Relaxed point defects in HfZr5N4 (C2/m)

Each is one defect in a periodic cell, named by the atoms that it adds and removes. Nearby atoms may have rearranged, and its site needn't be the most stable one. Unless it was free, the lattice is the bulk crystal's, which may come from another functional.

O in place of one N atom (Hf6N23OZr30), relaxed in r2SCAN:
60
Lattice="5.465 -4.8966 6.3284 5.465 4.8966 6.3284 -3.0469 0 12.6931" pbc="T T T"
Zr -0.71 0 3.171
Zr 3.541 0 4.276
Zr 1.045 -1.63 5.382
Zr 1.045 1.63 5.382
N 3.302 -1.631 5.835
N 3.302 1.631 5.835
Hf 5.455 -1.681 6.379
Hf 5.455 1.681 6.379
N 0.641 0 6.878
Zr 2.902 -3.267 7.338
Zr 2.914 0 7.333
Zr 2.902 3.267 7.338
N 5.134 -3.259 7.883
N 5.136 0 7.866
N 5.134 3.259 7.883
Zr 0.319 -1.632 8.396
Zr 0.319 1.632 8.396
Zr 4.744 -1.627 9.518
Zr 4.744 1.627 9.518
Zr 2.11 -3.263 10.626
Zr 9.05 -1.637 10.627
Zr 2.1 0 10.625
Zr 9.05 1.637 10.627
Zr 2.11 3.263 10.626
N 4.302 -3.268 11.127
N 4.298 0 11.125
N 4.302 3.268 11.127
Zr 6.505 0 11.711
N 1.776 -1.631 12.144
N 1.776 1.631 12.144
N 8.755 0 12.163
Hf 3.943 -1.629 12.673
Hf 3.943 1.629 12.673
N 6.106 -1.63 13.206
N -0.875 0 13.176
N 6.106 1.63 13.206
Zr 1.377 0 13.645
N 3.585 -3.263 14.227
N 3.579 0 14.239
N 3.585 3.263 14.227
Zr -1.162 -1.626 14.721
Zr 5.773 0 14.734
Zr -1.162 1.626 14.721
Zr 3.142 -1.662 15.815
Zr 3.142 1.662 15.815
N 2.748 -3.249 17.463
O 2.743 0 17.5
N 2.748 3.249 17.463
Zr 4.975 -3.262 18.008
Zr 5.007 0 18.005
Zr 4.975 3.262 18.008
N 7.245 0 18.473
Hf 9.403 0 19.01
N 4.585 -1.627 19.501
N 4.585 1.627 19.501
Zr 6.839 -1.634 19.969
Zr 6.839 1.634 19.969
Zr 4.296 0 21.041
Zr 8.606 0 22.173
Hf 7.885 0 25.334

One interstitial H atom (HHf4N16Zr20), relaxed in r2SCAN with the lattice free:
41
Lattice="-5.4756 -1.6331 -6.3313 1.5158 -6.5244 -6.3423 -1.5195 -6.5244 6.3414" pbc="T T T"
Zr -4.701 -11.395 -9.471
Zr -4.702 -8.134 -9.473
N -5.103 -13.027 -7.854
N -5.108 -9.762 -7.852
N -5.095 -6.505 -7.848
N -5.092 -3.235 -7.848
Zr -2.885 -9.763 -7.3
Zr -2.883 -6.496 -7.284
N -0.627 -6.501 -6.831
Hf -5.453 -14.652 -6.303
Hf -5.442 -11.393 -6.307
Hf -5.445 -8.136 -6.301
Hf -5.447 -4.873 -6.297
N -3.271 -11.394 -5.79
N -3.272 -8.132 -5.791
N -3.28 -4.868 -5.793
Zr -1.015 -8.129 -5.338
Zr -1.013 -4.863 -5.313
N -5.782 -13.029 -4.751
N -5.798 -3.239 -4.754
N -5.778 -9.76 -4.749
N -5.789 -6.502 -4.749
Zr -3.591 -13.029 -4.266
Zr -3.58 -9.765 -4.267
Zr -3.587 -6.495 -4.266
Zr -3.613 -3.238 -4.263
H -1.348 -3.235 -3.656
Zr -6.195 -11.396 -3.131
Zr -6.203 -8.128 -3.131
Zr -1.833 -11.389 -2.002
Zr -1.836 -8.134 -1.998
Zr -1.82 -4.859 -2.017
Zr -1.813 -1.617 -2.019
Zr -4.408 -9.764 -0.944
Zr -4.399 -6.504 -0.939
N -2.145 -9.763 -0.476
N -2.144 -6.499 -0.486
N -2.14 -3.238 -0.482
N -4.801 -8.132 0.549
Zr -2.531 -8.139 1.032
Zr -2.528 -4.871 1.009
